Relaxed surfaces of KHf3Te6 (C2/m)

Miller indices refer to the conventional cell with roughly a = 6.9 Å, b = 11.9 Å, c = 9.2 Å, beta = 104.5°. A slab's termination, or an adsorbate's site, needn't be the most stable one. Unless it was free, the lattice is the bulk crystal's, which may come from another functional.

A (001) slab (12 Hf, 4 K and 24 Te atoms), relaxed in r2SCAN:
40
Lattice="6.9658 0 0 -0.0004 12.0649 0 0 0 33.1546" pbc="T T F"
K 6.382 11.052 8.135
Te 4.076 3.026 10.429
Te 0.601 5.028 10.428
Te 4.076 7.028 10.42
Te 0.601 1.05 10.453
Te 0.601 9.007 10.464
Te 4.016 11.06 10.464
Hf 5.219 1.042 12.174
Hf 1.77 3.057 12.179
Hf 5.25 5.034 12.156
Hf 1.782 6.99 12.179
Hf 5.207 9.007 12.175
Hf 1.7 11.069 12.2
Te 2.915 1.01 13.906
Te 6.392 3.036 13.908
Te 2.928 5.012 13.934
Te 6.418 7.035 13.908
Te 2.887 9.061 13.905
Te 6.348 11.045 13.899
K 0.564 0.992 16.57
K 4.092 7.073 16.584
Te 5.204 1.031 19.247
Te 1.728 3.054 19.221
Te 5.231 5.029 19.246
Te 1.742 7.055 19.249
Te 5.274 9.085 19.256
Te 1.769 11.069 19.25
Hf 2.874 1.075 20.976
Hf 6.372 3.032 20.999
Hf 2.887 5.008 20.976
Hf 6.403 7.024 20.981
Hf 2.956 9.061 20.955
Hf 6.415 11.124 20.98
Te 0.581 1.037 22.735
Te 4.055 3.038 22.726
Te 0.581 5.039 22.725
Te 4.055 7.015 22.702
Te 0.64 9.07 22.69
Te 4.055 11.124 22.69
K 5.24 9.078 25.019

A (001) slab (6 Hf, 2 K and 12 Te atoms), relaxed in r2SCAN with the first 7 atoms held:
20
Lattice="6.9656 0 0 -3.4828 6.0326 0 0 0 30.4971" pbc="T T F"
Hf 3.483 0 12.179
Hf 0 1.995 12.179
Hf 3.483 4.038 12.179
Te 1.18 0 13.92
Te 4.635 2.027 13.908
Te 1.152 4.006 13.908
K 5.792 0 16.577
K 1.174 0 8.17
Te 5.762 0 10.423
Te 2.344 2.049 10.436
Te -1.139 3.984 10.436
Te 3.444 0 19.229
Te -0.013 2.026 19.23
Te 3.47 4.007 19.23
Hf 1.132 0 20.981
Hf 4.625 2.005 20.981
Hf 1.142 4.028 20.981
Te 5.783 0 22.698
Te 2.3 2.011 22.69
Te -1.183 4.022 22.69
